Relaxed structures: Cu3V on amorphous ZrO2

The learned potential PET-MAD made the oxide and the electrode by melting and quenching. DFT then relaxed the atoms toward forces of 0.1 eV/Å.

A periodic stack of oxide and electrode (Cu74O84V25Zr42), relaxed in r2SCAN:
225
Lattice="10.5 0 0 0 10.5 0 0 0 26.0113" pbc="T T T"
Zr 2.022 2.513 0.131
Zr 2.029 8.019 0.188
Zr 9.778 0.168 0.382
Zr 9.823 5.434 0.521
O 0.397 9.1 0.528
Zr 7.503 3.076 0.608
O 3.291 4.075 0.719
O 1.009 6.434 1.026
O 3.651 6.591 1.129
O 5.77 9.723 1.133
O 3.344 1.274 1.162
O 0.813 3.912 1.271
O 6.308 7.143 1.37
O 3.075 9.136 1.437
O 0.752 1.35 1.554
O 6.032 1.802 1.634
O 5.976 4.39 1.648
O 8.438 9.29 1.574
O 8.617 1.468 1.677
O 8.677 4.235 1.95
O 9.094 6.678 2.035
Zr 2.294 5.205 2.171
Zr 4.602 8.062 2.393
Zr 7.115 0.072 2.479
Zr 2.337 0.375 2.675
Zr 7.315 5.853 2.741
Zr 10.276 2.801 2.905
Zr 9.52 8.303 3.226
Zr 5.41 3.089 3.262
O 0.818 9.376 3.363
O 3.65 4.276 3.47
O 2.922 6.898 3.601
O 3.905 1.618 3.746
O 0.638 4.49 3.706
O 5.527 6.642 3.7
O 5.891 9.209 3.678
O 3.412 9.542 3.836
O 1.435 1.799 4.016
O 6.971 4.217 4.073
O 8.407 9.841 4.081
O 6.401 1.318 4.161
O 8.002 7.188 4.237
O 9.373 1.948 4.564
O 0.254 7.156 4.639
Zr 1.925 8.336 4.859
Zr 4.738 0.128 4.967
Zr 4.19 5.827 5.076
Zr 2.887 2.969 5.316
Zr 6.524 7.971 5.362
O 4.886 3.782 5.499
Zr 7.952 0.76 5.576
O 2.443 5.091 5.738
Zr 0.347 5.318 5.723
O 4.199 8.03 5.779
Zr 0.483 1.151 5.901
O 1.763 10.101 5.865
O 0.845 3.24 6.11
O 6.016 6.108 6.105
O 6.358 9.991 6.117
Zr 6.978 4.197 6.226
O 3.957 1.402 6.315
O 8.886 5.063 6.319
O 9.466 0.057 6.706
O 7.366 2.313 6.692
V 3.89 7.94 7.685
Cu 9.555 8.794 7.779
Cu 1.817 9.668 7.815
Cu 4.409 3.895 7.911
Cu 2.7 5.578 7.891
Cu 0.981 7.322 7.922
V 3.345 1.591 8.039
V 1.423 2.906 7.971
V 5.627 6.345 8.016
V 8.717 6.031 8.122
Cu 5.719 9.938 8.066
Cu 7.353 8.105 8.306
Cu 9.158 3.337 8.375
Cu 6.611 1.813 8.468
Cu 9.99 0.965 8.616
Cu 0.451 5.214 8.997
Cu 6.641 4.216 9.112
Cu 3.59 10.012 9.444
Cu 1.616 0.924 9.677
V 5.169 8.183 9.667
Cu 0.473 9.189 9.736
V 4.351 5.482 9.83
Cu 2.629 7.51 9.835
Cu 8.228 9.867 9.787
Cu 4.837 2.591 9.9
V 2.45 3.728 10.017
V 9.328 7.298 9.97
Cu 6.94 6.473 10.084
Cu 8.324 1.924 10.222
Cu 5.976 0.391 10.329
V 0.345 3.023 10.328
V 8.706 4.631 10.426
Cu 10.091 0.585 11.134
Cu 3.216 1.489 11.393
Cu 2.104 9.739 11.422
Cu 6.698 3.001 11.516
V 10.396 5.293 11.614
Cu 1.052 7.507 11.556
Cu 6.754 8.565 11.598
Cu 2.543 5.617 11.708
Cu 4.361 7.203 11.806
V 9.479 8.818 11.805
Cu 4.473 9.673 11.78
Cu 6.004 5.289 11.919
Cu 4.199 3.684 11.953
Cu 7.725 0.24 12.067
Cu 8.095 6.663 12.192
Cu 9.611 2.617 12.578
Cu 1.623 3.534 12.563
Cu 5.303 1.448 12.677
Cu 1.204 1.092 12.82
Cu 8.107 4.429 12.95
Cu 10.077 7.128 13.464
Cu 1.179 9.065 13.495
Cu 5.998 7.088 13.634
Cu 3.284 0.161 13.729
Cu 7.511 1.772 13.807
V 4.082 5.335 13.809
Cu 9.507 0.269 13.88
Cu 5.965 3.659 13.945
Cu 1.838 6.644 13.887
Cu 3.697 8.267 13.886
Cu 7.997 8.611 13.879
V 5.822 9.855 13.885
Cu 10.399 4.774 14.048
V 3.396 2.577 14.081
Cu 0.504 2.498 14.682
Cu 8.223 6.257 14.692
V 2.151 4.49 15.145
Cu 1.151 0.197 15.26
V 8.512 3.632 15.281
Cu 10.043 8.75 15.253
V 5.605 1.531 15.463
Cu 6.18 5.607 15.736
V 3.762 6.532 15.656
Cu 0.031 6.428 15.805
V 5.786 8.242 15.826
V 7.229 10.239 15.839
Cu 4.45 3.891 15.938
Cu 1.945 8.322 15.908
V 4.155 9.907 15.963
V 2.937 1.725 16.078
V 8.645 1.986 16.062
Cu 8.258 7.973 16.578
Cu 0.088 4.164 16.658
Cu 6.643 3.564 16.94
Cu 9.773 10.341 16.945
Cu 8.402 5.502 17.026
Cu 0.656 1.903 17.1
Cu 1.952 6.098 17.249
Cu 1.828 10.169 17.528
Cu 2.487 3.733 17.569
Cu 0.039 7.949 17.687
Cu 3.825 7.881 17.736
Cu 4.609 2.358 17.812
Cu 4.573 5.346 17.82
Cu 6.863 1.277 17.86
Cu 6.409 7.104 17.941
Cu 5.649 9.613 17.99
O 2.544 0.251 19.268
O 10.374 7.045 19.484
O 3.019 7.56 19.595
O 7.34 1.249 19.746
Zr 1.989 2.128 19.686
O 1.79 4.455 19.784
O 0.009 2.165 19.922
O 4.931 4.99 19.867
O 8.655 4.332 20.03
O 6.892 7.07 19.951
O 5.252 9.874 20.074
Zr 10.452 5.216 20.439
Zr 3.187 5.748 20.477
Zr 3.235 9.316 20.503
Zr 6.788 5.151 20.565
Zr 8.693 2.32 20.656
O 3.672 2.221 20.872
Zr 5.6 1.341 20.997
Zr 10.261 8.203 21.142
O 8.54 9.194 21.094
Zr 6.499 8.571 21.216
O 1.288 9.502 21.232
O 6.723 3.117 21.348
O 1.398 6.591 21.632
O 4.623 7.797 21.841
O 9.284 6.482 21.896
O 0.292 4.181 22.169
O 6.599 10.494 22.181
O 3.114 4.738 22.283
O 3.442 10.014 22.448
O 9.101 1.469 22.532
O 1.537 1.75 22.469
O 6.551 5.518 22.513
O 5.135 2.04 22.89
Zr 3.259 2.787 22.97
Zr 8.392 10.063 23.108
O 8.435 3.97 23.247
O 10.241 9.184 23.19
Zr 1.473 10.375 23.191
O 7.347 8.153 23.28
Zr 1.533 5.56 23.386
Zr 6.399 3.538 23.516
Zr 8.277 6.12 23.618
Zr 10.151 2.93 23.713
Zr 4.14 8.383 23.745
O 4.606 4.186 24.328
O 1.642 3.632 24.377
O 10.273 5.623 24.487
O 2.702 6.843 24.453
O 3.344 1.628 24.745
O 2.471 9.314 24.652
O 5.341 9.728 24.692
O 0.383 1.098 24.834
O 5.376 7.15 24.95
O 6.515 2.043 25.108
O 8.203 10.106 25.131
O 6.956 4.705 25.296
O 8.382 6.963 25.495
O 9.325 3.266 25.614
Zr 6.926 8.385 25.735
Zr 4.972 0.857 25.821
Zr 4.959 5.344 25.938

A periodic stack of oxide and electrode (Cu74O84V25Zr42), relaxed in r2SCAN:
225
Lattice="10.5 0 0 0 10.5 0 0 0 26.5" pbc="T T T"
Zr 6.053 8.326 0.125
Zr 7.362 1.683 0.402
Zr 3.487 10.401 0.375
Zr 3.118 3.286 0.579
O 10.25 5.191 0.714
O 6.521 10.333 0.851
O 6.717 3.629 0.968
O 5.334 6.531 1.142
Zr 9.26 6.779 1.137
O 1.241 2.535 1.173
O 9.129 2.628 1.329
O 4.297 8.803 1.31
O 1.676 10.149 1.305
O 4.055 1.502 1.699
O 1.755 7.409 1.737
O 7.511 8.126 1.666
O 3.42 4.754 1.937
O 9.757 10.455 1.884
Zr 3.624 7.083 2.299
O 8.113 5.548 2.47
Zr 7.803 9.884 2.525
O 7.167 1.514 2.573
Zr 0.206 1.826 2.729
Zr 7.609 3.57 2.869
Zr 0.969 8.855 2.923
O 9.701 7.668 3.064
Zr 5.122 1.193 3.521
O 2.943 8.625 3.654
O 6.051 9.903 3.692
O 1.862 2.843 3.813
O 9.432 3.046 3.833
O 5.562 3.264 3.771
Zr 3.304 4.369 3.941
O 0.797 0.251 3.958
O 4.595 6.158 4.063
O 1.977 5.798 4.199
Zr 8.352 6.527 4.231
O 8.59 10.053 4.463
O 3.549 0.714 4.762
O 7.56 4.545 4.788
O 7.019 7.631 5.219
O 0.806 8.437 5.242
O 6.167 1.329 5.498
O 9.722 5.846 5.475
Zr 2.963 9.323 5.528
Zr 2.087 2.059 5.709
O 3.801 3.398 5.693
Zr 6.841 9.915 5.697
Zr 9.5 3.678 5.805
Zr 10.192 10.237 5.811
O 10.413 1.802 5.937
Zr 6.057 3.42 5.926
Zr 1.19 6.327 5.938
Zr 5.17 6.867 5.861
O 4.965 9.021 6.074
O 1.069 4.16 6.223
O 3.089 7.223 6.201
O 1.706 0.118 6.466
O 5.702 5.231 6.833
O 7.901 3.076 6.85
O 8.508 9.812 6.959
Cu 5.271 8.867 8.115
Cu 3.042 2.58 8.231
Cu 1.338 4.436 8.204
Cu 3.321 7.356 8.174
Cu 4.987 1.07 8.31
Cu 1.498 0.448 8.36
Cu 9.155 8.518 8.364
Cu 8.61 2.456 8.59
Cu 7.313 10.393 8.583
Cu 0.002 6.479 8.68
Cu 5.651 6.281 8.833
Cu 1.148 8.5 8.965
Cu 3.221 9.562 9.287
Cu 9.625 0.322 9.447
Cu 0.717 2.358 9.588
Cu 9.775 4.398 9.621
Cu 4.898 3.124 9.669
Cu 2.121 6.186 9.855
Cu 6.909 8.241 9.875
V 7.239 4.339 9.952
Cu 8.452 6.492 9.952
Cu 6.821 1.759 10.124
Cu 5.433 10.166 10.167
V 3.206 1.271 10.318
Cu 2.532 3.836 10.282
V 4.384 7.799 10.387
Cu 9.869 8.661 10.61
Cu 4.385 5.245 10.819
V 1.208 10.445 10.765
V 9.176 2.223 11.075
Cu 7.787 10.3 11.162
Cu 10.477 6.367 11.318
Cu 1.914 8.073 11.457
Cu 0.588 4.045 11.619
Cu 6.397 6.27 11.594
V 6.242 3.618 11.832
V 3.59 9.912 11.898
V 8.618 4.539 11.953
Cu 8.147 7.934 12.007
V 1.326 1.718 12.096
Cu 3.824 2.948 12.108
Cu 5.522 1.023 12.174
Cu 6.005 8.989 12.234
Cu 2.382 5.773 12.264
Cu 9.723 0.009 12.55
Cu 4.182 7.411 12.769
V 7.917 1.979 12.936
Cu 10.485 8.138 12.975
Cu 1.543 10.019 13.277
Cu 2.013 3.627 13.546
V 4.506 5.045 13.517
Cu 8.899 6.45 13.589
Cu 3.409 1.163 13.711
Cu 9.98 3.005 13.733
Cu 0.486 5.452 13.685
V 7.095 4.683 14.042
V 6.436 7.1 14.049
Cu 2.158 7.771 14.04
V 5.572 2.635 14.067
Cu 6.848 0.159 14.191
Cu 4.644 9.452 14.221
Cu 8.461 8.863 14.279
Cu 1.148 1.53 14.785
Cu 9.299 0.66 14.906
Cu 0.302 9.142 15.139
Cu 3.529 3.152 15.236
Cu 9.215 4.673 15.333
V 2.503 5.584 15.296
Cu 4.292 7.342 15.307
V 7.536 2.584 15.503
Cu 2.634 10.13 15.507
V 5.312 5.013 15.678
Cu 0.052 6.781 15.675
V 7.893 6.798 15.75
V 5.016 0.77 15.898
V 1.08 3.985 15.88
Cu 6.497 8.905 15.895
Cu 2.03 8.03 16.546
Cu 9.888 2.236 16.689
V 7.491 0.565 16.825
Cu 9.06 8.895 16.753
Cu 0.557 0.117 16.939
Cu 2.418 1.756 16.875
V 5.439 2.732 16.945
Cu 7.321 4.705 17.089
V 4.394 8.994 17.25
Cu 6.024 6.882 17.343
Cu 3.165 4.144 17.353
Cu 3.677 6.495 17.512
Cu 9.624 4.499 17.703
Cu 1.282 5.828 17.651
V 7.813 2.492 18.099
Cu 8.475 6.731 18.121
V 3.172 10.098 18.063
Cu 1.084 3.268 18.308
Cu 7.06 8.927 18.254
Cu 5.567 0.643 18.442
Cu 5.268 4.859 18.462
Cu 3.646 2.232 18.845
O 1.498 6.609 19.503
O 3.058 9.491 19.948
O 7.881 2.29 20.043
O 4.587 3.825 19.979
O 9.022 6.599 20.039
O 1.001 3.466 20.309
Zr 0.074 5.411 20.301
O 7.055 8.7 20.254
Zr 7.425 0.12 20.44
O 9.576 0.217 20.491
Zr 2.811 7.561 20.613
O 5.594 1.005 20.705
O 2.921 2.012 20.829
Zr 9.874 2.357 20.756
Zr 6.256 3.393 20.995
Zr 3.732 0.347 21.329
Zr 2.937 4.009 21.337
O 3.918 6.102 21.405
Zr 7.702 7.152 21.433
O 9.268 4.105 21.566
O 6.739 5.259 21.632
O 1.379 8.284 21.904
O 1.4 5.403 21.95
Zr 10.443 9.836 22.091
O 9.081 8.39 22.32
O 4.707 3.823 22.536
O 3.925 8.982 22.534
O 9.9 1.536 22.637
O 7.306 10.491 22.63
O 1.827 0.133 22.653
O 6.096 7.728 22.66
O 7.114 2.645 22.816
O 4.398 1.007 23.243
Zr 5.153 6.049 23.221
O 2.285 3.337 23.251
O 8.398 6.307 23.329
Zr 8.337 4.307 23.45
Zr 5.707 9.575 23.638
Zr 2.325 8.447 23.797
O 3.167 6.577 23.933
Zr 1.476 5.309 24.032
Zr 8.424 1.045 24.051
Zr 2.066 1.521 24.095
O 9.919 9.847 24.137
Zr 5.231 2.684 24.201
O 6.432 4.625 24.299
O 0.669 7.235 24.274
O 10.161 4.545 24.38
Zr 9.033 7.858 24.466
O 7.268 8.898 24.884
O 6.444 1.302 25.03
O 8.49 2.914 25.144
O 5.439 6.852 25.117
O 0.504 1.612 25.288
O 2.018 9.867 25.279
O 4.656 9.477 25.354
O 3.449 1.681 25.605
O 4.608 3.929 25.783
O 1.851 4.175 25.758
O 8.754 0.52 26.023
O 7.923 6.466 26.094
Zr 10.32 3.473 26.254
Zr 6.169 5.272 26.31
Zr 0.109 10.228 26.328
O 9.896 8.33 26.392

A periodic stack of oxide and electrode (Cu74O84V25Zr42), relaxed in r2SCAN:
225
Lattice="10.5 0 0 0 10.5 0 0 0 26.3291" pbc="T T T"
O 4.535 0.205 0.066
O 8.708 4.921 0.067
Zr 6.335 6.736 0.071
Zr 8.089 9.851 0.09
O 3.768 3.651 0.193
Zr 1.468 6.04 0.208
Zr 7.734 3.027 0.281
Zr 3.521 9 0.278
O 0.473 1.345 0.491
Zr 1.896 2.777 0.848
O 5.864 2.199 0.85
O 4.603 7.215 0.883
O 8.355 1.178 0.962
O 6.451 4.83 1.111
O 2.15 7.686 1.345
O 6.501 9.546 1.374
O 7.792 7.17 1.48
O 1.706 4.64 1.725
O 10.388 6.538 1.676
Zr 4.863 3.919 1.896
O 9.247 9.493 1.897
O 3.369 1.721 1.983
Zr 5.283 0.613 2.155
Zr 8.721 5.438 2.189
Zr 9.905 1.06 2.301
O 8.592 3.3 2.259
O 3.887 9.502 2.421
Zr 0.368 8.201 2.72
O 1 2.408 2.828
O 3.839 5.267 3.043
Zr 3.837 7.346 2.977
Zr 7.418 8.636 3.026
O 0.985 10.207 2.981
O 5.455 2.616 3.3
O 5.9 7.29 3.255
O 6.666 0.03 3.606
Zr 2.418 1.037 3.721
Zr 1.583 4.484 3.828
O 10.05 4.661 3.849
O 1.831 7.215 3.849
O 7.375 5.073 3.887
O 9.196 7.807 3.903
O 9.32 1.428 4.212
O 2.859 3.017 4.435
Zr 8.453 3.329 4.468
O 4.179 0.668 4.83
Zr 6.214 6.393 5.118
O 4.143 7.268 5.061
O 7.012 8.521 5.199
Zr 4.801 2.974 5.264
O 6.823 2.206 5.52
Zr 6.688 0.156 5.641
O 1.562 0.752 5.641
O 1.846 5.25 5.735
O 5.323 4.776 5.936
Zr 2.264 7.226 5.904
O 0.429 8.219 5.936
Zr 8.922 8.091 6.087
O 9.554 3.031 6.173
O 7.953 6.327 6.213
O 8.655 10.265 6.209
Zr 10.191 1.139 6.29
Zr 3.395 0.325 6.837
O 4.016 2.275 6.949
O 2.877 8.864 7.005
O 5.425 10.278 7.137
Cu 1.497 4.859 7.618
Cu 9.737 3.711 7.948
Cu 0.585 8.556 7.903
Cu 5.555 4.775 7.982
Cu 7.433 6.47 8.141
Cu 9.954 6.28 8.42
Cu 6.528 8.883 8.47
Cu 1.41 2.409 8.739
Cu 4.32 2.747 8.779
Cu 0.208 0.346 8.889
Cu 8.167 0.439 8.901
Cu 4.997 6.932 8.932
Cu 3.042 8.631 8.929
Cu 6.984 2.899 9.197
Cu 8.931 8.488 9.153
Cu 5.538 0.586 9.308
Cu 3.315 4.88 9.447
Cu 1.648 6.668 9.402
Cu 2.979 0.715 9.644
Cu 0.606 4.39 9.8
Cu 8.485 4.832 9.804
Cu 9.377 2.407 10.042
Cu 0.557 8.802 10.241
V 5.994 5.082 10.412
V 7.092 7.128 10.454
Cu 4.934 8.895 10.501
Cu 2.792 2.888 10.809
Cu 10.044 6.44 10.83
Cu 7.209 9.479 10.786
Cu 3.612 6.939 10.88
V 9.38 0.033 11.049
Cu 5.24 2.792 10.969
Cu 0.929 1.286 11.065
Cu 7.147 1.271 11.092
Cu 2.67 9.443 11.136
Cu 7.582 3.493 11.626
Cu 4.59 0.569 11.668
Cu 1.671 5.112 11.782
Cu 9.882 4.229 11.932
Cu 3.946 4.754 11.931
Cu 1.539 7.431 11.942
Cu 9.037 8.194 11.998
V 7.924 5.855 12.429
V 5.741 6.849 12.403
Cu 0.632 9.534 12.617
V 9.227 2.005 12.7
Cu 2.464 0.706 12.848
Cu 1.366 2.901 12.767
Cu 5.899 9.454 12.83
Cu 4.025 2.592 13.078
Cu 5.89 4.255 13.071
V 8.309 10.356 13.162
Cu 10.454 6.149 13.318
Cu 3.337 9 13.337
Cu 3.46 6.599 13.364
Cu 6.416 1.708 13.479
Cu 7.477 7.865 13.975
V 0.159 0.979 14.102
Cu 8.018 3.963 14.13
Cu 2.418 4.604 14.162
Cu 1.567 7.702 14.344
Cu 9.764 8.509 14.357
V 4.428 0.342 14.578
V 10.481 3.683 14.637
Cu 5.064 8.064 14.707
Cu 6.332 5.827 14.912
V 2.508 2.14 15.004
Cu 4.652 3.852 15.107
Cu 8.877 6.12 15.108
V 6.943 10.022 15.191
V 1.647 10.141 15.211
V 8.342 1.748 15.337
Cu 0.898 5.928 15.705
Cu 3.49 6.164 15.757
V 9.502 10.317 16.128
V 5.849 1.555 16.2
V 3.044 8.671 16.189
Cu 6.858 3.774 16.355
V 9.478 4.014 16.458
Cu 0.429 8.186 16.475
V 0.384 1.924 16.603
Cu 1.857 3.959 16.599
Cu 8.534 8.038 16.584
Cu 6.231 7.615 16.677
V 3.394 0.839 16.756
Cu 5.185 9.716 17.106
Cu 5.203 5.362 17.208
Cu 7.713 5.82 17.33
Cu 4.085 3.231 17.352
V 7.546 10.351 17.516
Cu 10.102 6.215 17.738
Cu 1.13 10.278 17.709
V 8.519 2.085 17.772
V 2.383 5.888 18.145
V 4.176 7.477 18.148
Cu 2.085 2.084 18.393
V 1.619 7.893 18.52
Cu 0.262 3.797 18.581
Cu 3.274 9.754 18.684
O 7.79 0.668 19.233
Zr 5.928 1.891 19.192
O 7.528 3.187 19.361
O 5.023 7.17 19.825
O 2.47 5.373 20.051
O 4.661 3.183 20.229
Zr 4.514 5.227 20.241
O 0.963 7.732 20.227
O 7.315 8.747 20.417
O 5.185 0.564 20.589
O 10.495 3.772 20.575
O 0.108 0.141 20.682
Zr 5.226 8.996 20.667
O 9.171 5.908 20.841
Zr 8.359 3.95 20.996
Zr 8.609 10.34 21.001
Zr 0.742 5.793 21.091
O 6.627 5.343 21.337
Zr 1.639 9.311 21.423
O 2.507 0.753 21.458
Zr 0.749 2.005 21.477
O 8.979 1.931 21.729
Zr 7.811 7.196 21.752
Zr 4.128 1.923 21.932
O 2.429 3.218 21.92
O 3.581 8.731 21.915
O 9.352 8.6 22.005
O 6.305 2.665 22.189
O 4.2 5.623 22.305
O 6.005 8.09 22.536
O 7.415 0.005 22.651
O 1.474 7.379 22.701
O 0.563 4.867 23.023
O 8.139 4.148 23.092
Zr 5.892 4.524 23.235
O 0.874 9.858 23.224
Zr 3.499 7.165 23.381
Zr 7.71 1.931 23.513
O 0.704 2.114 23.476
O 8.741 6.685 23.549
O 4.731 0.75 23.609
O 4.176 3.328 23.688
Zr 2.129 3.774 23.929
Zr 10.25 8.144 23.854
Zr 5.957 9.59 23.989
Zr 9.547 4.865 24.509
O 5.944 5.885 24.637
O 4.327 8.436 24.736
O 6.426 3.121 24.839
O 2.706 5.896 24.799
Zr 0.875 0.567 24.914
O 8.987 2.694 24.997
O 7.026 0.573 25.077
O 9.683 9.677 25.13
O 2.514 1.929 25.234
O 0.075 6.688 25.264
O 7.041 8.419 25.316
Zr 4.691 2.003 25.388
O 0.895 4.114 25.635
O 1.909 9.535 25.653

A periodic stack of oxide and electrode (Cu74O84V25Zr42), relaxed in r2SCAN:
225
Lattice="10.5 0 0 0 10.5 0 0 0 26.3231" pbc="T T T"
O 4.848 2.594 0.074
Zr 9.129 9.144 0.227
Zr 7.314 5.745 0.267
Zr 3.852 7.484 0.408
O 2.903 0.593 0.516
O 5.163 9.068 0.474
Zr 10.2 4.102 0.726
O 8.774 2.48 0.761
O 1.442 2.814 0.796
O 5.434 6.337 1.043
O 0.273 0.084 1.128
Zr 6.728 2.321 1.119
O 7.67 7.774 1.078
O 2.252 8.486 1.057
O 10.124 7.913 1.555
O 5.651 0.739 1.691
O 6.607 4.28 1.696
O 1.102 5.159 1.67
O 8.188 10.213 1.765
O 8.763 5.356 1.905
O 3.583 4.011 1.999
Zr 6.319 9.34 2.208
Zr 1.293 7.053 2.336
Zr 2.377 10.213 2.331
Zr 9.58 1.166 2.55
O 3.404 6.796 2.659
O 10.125 3.199 2.803
Zr 4.895 5.274 2.773
Zr 1.934 3.069 2.919
Zr 8.692 7.217 2.993
O 7.657 2.04 3.118
O 4.205 9.445 3.181
O 3.437 1.531 3.315
O 1.079 1.057 3.375
Zr 8.089 4.054 3.446
O 6.673 7.778 3.525
O 1.741 8.724 3.696
O 0.062 6.63 3.855
O 5.998 4.05 4.001
O 6.552 10.338 4.188
O 1.984 4.136 4.51
O 8.151 5.74 4.516
O 8.991 8.529 4.506
O 9.435 0.752 4.558
Zr 4.509 0.502 4.653
Zr 3.529 7.744 4.653
O 4.486 5.886 4.809
Zr 7.598 1.338 5.265
Zr 0.825 0.516 5.522
O 8.296 3.312 5.463
Zr 7.148 8.598 5.52
O 5.592 1.986 5.622
O 2.828 0.092 5.67
Zr 10.498 7.527 5.728
O 5.012 8.763 5.671
Zr 5.17 4.142 5.86
O 2.096 7.176 5.925
O 0.766 2.307 6.385
O 10.435 5.489 6.407
Zr 1.48 4.167 6.464
O 0.271 9.381 6.48
O 7.659 10.258 6.53
Zr 8.416 5.111 6.569
O 8.393 7.21 6.606
O 3.459 3.768 6.794
O 6.462 4.905 7.08
Cu 4.916 8.82 7.643
Cu 3.01 0.042 7.758
Cu 2.576 7.09 7.923
Cu 5.442 0.691 8.289
Cu 3.538 2.337 8.318
Cu 0.853 9.075 8.396
Cu 7.47 9.598 8.423
Cu 0.946 2.155 8.469
Cu 8.283 7.235 8.573
Cu 3.185 4.78 8.68
Cu 9.257 3.159 9.035
Cu 0.409 6.652 9.041
Cu 4.851 6.909 9.15
Cu 6.898 5.097 9.168
Cu 7.552 1.391 9.299
Cu 9.766 0.422 9.359
Cu 3.295 8.841 9.442
Cu 5.585 2.811 9.608
Cu 0.94 4.373 9.692
Cu 5.634 9.199 9.928
V 1.816 0.381 10.052
Cu 9.018 5.315 10.223
V 4.143 0.842 10.368
Cu 2.667 6.234 10.449
Cu 4.864 4.935 10.452
V 9.467 8.018 10.623
V 2.969 2.865 10.682
V 7.226 7.393 10.836
V 1.238 8.376 10.779
Cu 7.935 9.918 10.791
Cu 7.715 3.158 10.884
V 0.231 2.302 10.954
Cu 6.443 1.085 11.512
Cu 0.441 6.07 11.528
Cu 4.667 7.253 11.612
V 0.059 10.215 11.626
Cu 3.323 9.347 11.831
Cu 6.786 5.054 11.898
Cu 5.138 2.996 12.028
Cu 1.544 4.14 12.219
V 2.239 1.159 12.273
Cu 8.753 1.318 12.317
Cu 5.851 9.302 12.355
Cu 3.757 5.092 12.483
Cu 8.745 6.418 12.503
V 9.456 3.849 12.646
Cu 2.364 7.117 12.874
Cu 4.597 0.736 13.112
Cu 0.026 8.044 13.114
V 8.125 8.799 13.089
Cu 7.204 2.832 13.415
Cu 6.342 6.92 13.42
V 0.512 2.352 13.552
Cu 3.333 2.985 13.656
Cu 1.763 9.569 13.791
Cu 9.88 10.295 13.93
Cu 6.996 0.419 14.037
Cu 5.597 4.459 14.02
Cu 0.035 5.88 14.048
V 4.144 8.727 14.174
Cu 7.943 5.093 14.341
Cu 2.099 4.88 14.437
Cu 4.164 6.259 14.562
Cu 8.964 1.852 14.803
Cu 3.004 0.991 14.951
Cu 5.353 2.199 15.01
V 8.54 7.377 15.009
Cu 2.043 7.239 15.331
Cu 10.081 4.095 15.49
V 6.562 8.329 15.508
V 5.139 10.149 15.574
Cu 0.706 0.575 15.654
Cu 0.131 8.664 15.677
Cu 1.627 2.852 15.85
Cu 3.984 3.977 15.861
V 8.507 10.156 15.997
V 7.754 3.537 16.182
V 6.069 5.616 16.261
Cu 2.507 9.503 16.29
Cu 4.197 7.59 16.53
Cu 10.451 6.461 16.636
V 6.939 1.312 16.716
Cu 1.966 5.174 16.825
Cu 4.259 1.32 17.187
V 9.92 1.971 17.195
V 8.148 5.571 17.229
Cu 8.621 8.121 17.43
V 5.863 3.204 17.662
Cu 6.672 9.624 17.692
Cu 1.912 1.026 17.758
Cu 2.043 7.451 17.818
Cu 0.09 9.818 17.793
Cu 2.898 3.166 17.878
Cu 4.128 5.43 17.861
Cu 4.308 9.529 17.913
Cu 6.161 7.374 18.001
V 10.476 4.132 18.107
Cu 8.427 0.387 18.554
V 8.407 3.07 18.617
O 8.378 5.219 19.203
O 6.372 3.181 19.605
Zr 6.283 5.288 19.688
O 2.193 7.455 19.841
O 4.392 9.238 19.816
O 0.187 9.658 19.758
O 0.531 4.532 19.947
Zr 3.625 0.742 20.115
O 4.154 5.421 20.116
O 6.087 7.33 20.151
Zr 2.569 4.111 20.305
O 8.066 0.269 20.558
O 8.885 2.794 20.596
Zr 6.427 9.382 20.598
Zr 10.088 0.883 20.819
Zr 4.015 7.412 20.811
O 5.566 0.749 20.945
O 3.496 2.53 20.934
Zr 9.286 4.912 21.02
Zr 0.8 8.27 21.035
Zr 7.055 2.098 21.308
O 2.474 10.233 21.439
O 7.202 4.926 21.628
O 10.002 6.781 21.812
O 0.734 2.199 21.88
O 4.889 8.809 22.166
O 10.404 9.759 22.222
O 2.304 4.716 22.285
O 7.408 8.802 22.427
O 2.399 7.693 22.473
O 4.873 6.267 22.633
O 8.549 1.21 22.89
O 9.58 4.416 23.025
O 6.654 2.822 23.154
Zr 3.096 9.542 23.237
Zr 1 3.466 23.328
Zr 6.159 4.791 23.515
Zr 8.898 9.759 23.515
Zr 3.156 6.022 23.804
Zr 6.005 8.35 23.914
Zr 9.916 6.288 24.017
O 4.801 10.224 24.234
O 1.145 5.537 24.333
O 4.361 4.427 24.37
O 1.787 10.351 24.448
O 6.81 6.498 24.612
Zr 8.225 2.282 24.659
O 2.308 2.625 24.695
O 3.931 7.83 24.653
O 9.857 8.201 24.687
O 10.281 2.869 25.048
O 7.478 9.185 25.015
O 9.519 0.362 25.217
O 7.198 4.037 25.341
Zr 1.009 1.121 25.739
O 6.848 1.253 25.667
O 9.309 5.558 25.801
O 3.046 5.772 25.989
Zr 4.792 0.524 26.066
Zr 3.275 3.723 26.155
